Relaxed surfaces of Ba3InScO5Cu2Te2 (I4mm)

Miller indices refer to the conventional cell with roughly a = 4.3 Å, c = 29.2 Å. A slab's termination, or an adsorbate's site, needn't be the most stable one. Unless it was free, the lattice is the bulk crystal's, which may come from another functional.

A (001) slab (6 Ba, 4 Cu, 2 In, 10 O, 2 Sc and 4 Te atoms), relaxed in r2SCAN with the first 12 atoms held:
28
Lattice="6.0344 0 0 0 6.0344 0 0 0 30.3574" pbc="T T F"
Ba 0 0 12.822
Ba 3.017 3.017 12.822
O 1.509 1.509 14.479
O 4.526 1.509 14.479
O 1.509 4.526 14.479
O 4.526 4.526 14.479
Sc 3.017 0 14.743
Sc 0 3.017 14.743
Ba 0 0 16.699
O 3.017 0 16.678
O 0 3.017 16.678
Ba 3.017 3.017 16.699
Te 0 0 7.659
Cu 1.226 1.226 9.566
Cu 4.808 1.226 9.566
Cu 1.226 4.808 9.566
Cu 4.808 4.808 9.566
Te 3.017 0 10.969
Te 0 3.017 10.968
In 3.017 0 18.708
In 0 3.017 18.857
O 1.531 1.486 19
O 4.504 1.486 19
O 1.531 4.548 19
O 4.504 4.548 19
Ba 0 0 20.652
Ba 3.017 3.017 20.652
Te 0 3.017 22.212

A (100) slab (15 Ba, 10 Cu, 5 In, 25 O, 5 Sc and 10 Te atoms), relaxed in r2SCAN with the first 14 atoms held:
70
Lattice="4.267 0 0 0 29.1148 0 0 0 24.3339" pbc="T T F"
In 0 2.03 12.167
O 2.133 2.264 12.167
Te 0 5.726 12.167
Cu 2.133 7.289 12.167
Ba 0 10.648 12.167
O 2.133 12.305 12.167
Ba 0 14.525 12.167
O 2.133 16.821 12.167
Ba 0 18.504 12.167
Cu 2.133 21.846 12.167
Te 0 23.394 12.167
O 2.133 26.862 12.167
Sc 0 27.126 12.167
O 0 29.062 12.167
Te 0 5.942 7.59
Te 0 23.119 7.583
Ba 0 18.413 7.831
Ba 0 10.767 7.9
O 2.133 16.843 7.879
In 0 1.993 7.998
O 2.133 2.23 7.974
O 2.133 12.282 8.011
O 2.133 26.895 8.076
Sc 0 27.185 8.144
Ba 0 14.577 8.279
Cu 2.133 7.021 8.399
Cu 2.133 22.074 8.397
O 0 29.081 8.36
Ba 2.133 3.997 9.935
Cu 0 7.152 9.933
Cu 0 21.978 9.941
Ba 2.133 25.159 9.949
Te 2.133 8.996 10.017
O 0 12.405 10.027
O 2.133 14.538 10.036
O 0 16.738 9.97
In 2.133 16.683 10.025
Te 2.133 20.098 10.016
Ba 2.133 0.019 10.056
O 0 2.462 10.073
Sc 2.133 12.558 10.064
O 0 26.718 10.085
O 0 26.718 14.249
Ba 2.133 0.019 14.278
O 0 2.462 14.261
Te 2.133 8.996 14.317
O 0 12.405 14.307
Sc 2.133 12.558 14.27
O 2.133 14.538 14.298
In 2.133 16.683 14.308
Te 2.133 20.098 14.317
Ba 2.133 3.997 14.398
Cu 0 7.152 14.401
O 0 16.738 14.364
Cu 0 21.978 14.393
Ba 2.133 25.159 14.384
Cu 2.133 7.021 15.935
Cu 2.133 22.074 15.937
O 0 29.081 15.974
Ba 0 14.577 16.054
Sc 0 27.185 16.19
In 0 1.993 16.336
O 2.133 12.282 16.323
O 2.133 26.895 16.258
O 2.133 2.23 16.359
Ba 0 10.767 16.434
O 2.133 16.843 16.455
Ba 0 18.413 16.503
Te 0 5.942 16.744
Te 0 23.119 16.751

A (001) slab (3 Ba, 2 Cu, 1 In, 5 O, 1 Sc and 2 Te atoms), relaxed in r2SCAN with the first 6 atoms held:
14
Lattice="4.267 0 0 0 4.267 0 0 0 28.5776" pbc="T T F"
Ba 0 0 12.822
O 2.133 0 14.479
O 0 2.133 14.479
Sc 2.133 2.133 14.743
Ba 0 0 16.699
O 2.133 2.133 16.678
Te 0 0 7.915
Cu 2.133 0 9.415
Cu 0 2.133 9.415
Te 2.133 2.133 11.045
In 2.133 2.133 18.769
O 2.133 0 19.078
O 0 2.133 19.078
Ba 0 0 20.624

A (105) slab (18 Ba, 12 Cu, 6 In, 30 O, 6 Sc and 12 Te atoms), relaxed in r2SCAN with the first 30 atoms held:
84
Lattice="8.5339 0 0 -2.1335 18.0475 0 0 0 26.1254" pbc="T T F"
Ba 0 9.194 11.342
Ba 4.267 9.194 11.342
O 0 6.142 11.751
O 4.267 6.142 11.751
Sc 2.133 6.355 11.907
Sc 6.4 6.355 11.907
Cu 2.133 17.622 12.228
Cu 6.4 17.622 12.228
Ba 0 3.545 12.492
Ba 4.267 3.545 12.492
O 2.133 11.046 12.699
O 6.4 11.046 12.699
Te 2.133 15.1 13.025
Te 6.4 15.1 13.025
Te 2.133 0.823 13.143
Te 6.4 0.823 13.143
O 2.133 7.916 13.051
O 6.4 7.916 13.051
O 2.133 4.881 13.471
O 6.4 4.881 13.471
Ba 0 12.403 13.694
Ba 4.267 12.403 13.694
Cu 0 16.361 13.949
Cu 4.267 16.361 13.949
In 2.133 9.597 14.282
In 6.4 9.597 14.282
O 0 9.785 14.42
O 4.267 9.785 14.42
Ba 0 6.672 14.784
Ba 4.267 6.672 14.784
O 0.001 8.552 8.181
O 4.267 8.444 8.276
Ba 0 11.892 8.383
Sc 2.159 8.723 8.606
Sc 6.374 8.722 8.606
Ba 4.266 5.946 9.087
Ba 0 5.982 9.072
O 1.889 13.443 9.273
O 6.646 13.443 9.275
Te 6.376 17.561 9.45
Cu -0.008 1.994 9.468
Cu 4.275 2.008 9.462
Te 2.127 3.354 9.472
Te 6.407 3.37 9.47
Te 2.158 17.572 9.457
O 2.035 10.247 9.703
O 6.5 10.248 9.701
Ba 4.267 14.606 9.698
O 2.121 7.288 9.954
O 6.414 7.289 9.954
Ba 0.001 15.002 10.288
Cu 2.13 0.654 10.515
Cu 6.405 0.603 10.556
In 2.17 12.078 10.837
In 6.365 12.077 10.837
O 0 12.082 10.996
O 4.267 12.3 11.027
O -0.003 3.609 15.123
O 4.269 3.709 15.086
Sc 2.099 3.867 15.331
Sc 6.434 3.889 15.347
Cu 2.136 15.191 15.722
Cu 6.399 15.161 15.686
Ba 4.268 1.03 15.931
O 6.384 8.626 16.193
O 2.153 8.66 16.186
O 2.285 5.547 16.323
O 6.231 5.566 16.361
Ba -0.004 1.418 16.581
Te 2.142 12.545 16.667
Te 6.39 12.535 16.657
Cu -0.002 13.907 16.705
Cu 4.268 13.925 16.699
Te -0.031 16.395 16.651
Te 4.299 16.408 16.657
O 2.342 2.514 16.804
O 6.19 2.523 16.808
Ba -0.012 9.852 17.148
Ba 4.28 9.77 17.177
In 2.094 7.084 17.689
Ba 4.269 4.175 17.77
In 6.441 7.077 17.796
O 0.056 7.378 17.881
O 4.172 7.169 18.031

A (103) slab (9 Ba, 6 Cu, 3 In, 15 O, 3 Sc and 6 Te atoms), relaxed in r2SCAN with the first 19 atoms held:
42
Lattice="4.267 0 0 -2.1335 15.9023 0 0 0 28.0497" pbc="T T F"
Ba 0 8.03 11.806
In 2.133 14.326 12.244
O 0 14.54 12.338
Cu 0 4.096 12.407
O 2.133 9.547 12.473
Te 2.133 5.513 13.03
Ba 0 11.579 13.366
Te 0 1.807 13.731
O 2.133 13.681 14.291
Cu 2.133 3.238 14.36
O 0 8.688 14.426
Sc 2.133 8.93 14.532
Ba 0 15.221 14.968
O 2.133 10.701 15.311
Ba 0 6.313 15.712
In 2.133 12.609 16.15
O 0 12.822 16.244
Cu 0 2.379 16.313
O 2.133 7.829 16.379
Ba 0 10.021 7.981
O 2.133 11.279 8.666
Te 2.133 7.393 8.885
Cu 0 6.007 9.163
Te 0 3.563 9.708
Ba 0 13.289 9.828
O 2.133 15.213 10.325
Cu 2.133 4.951 10.426
O 0 10.44 10.507
Sc 2.133 10.608 10.655
Ba 2.133 1.017 10.917
O 2.133 12.376 11.472
Te 2.133 3.827 16.997
Ba 0 9.831 17.332
Cu 2.133 1.417 17.587
Te 0 0.084 17.819
O 0 7.066 18.199
O 2.133 12.132 18.243
Sc 2.133 7.321 18.294
O 2.133 9.142 18.89
Ba 0 13.449 18.923
In 2.133 10.847 20.032
O 0 11.208 20.202
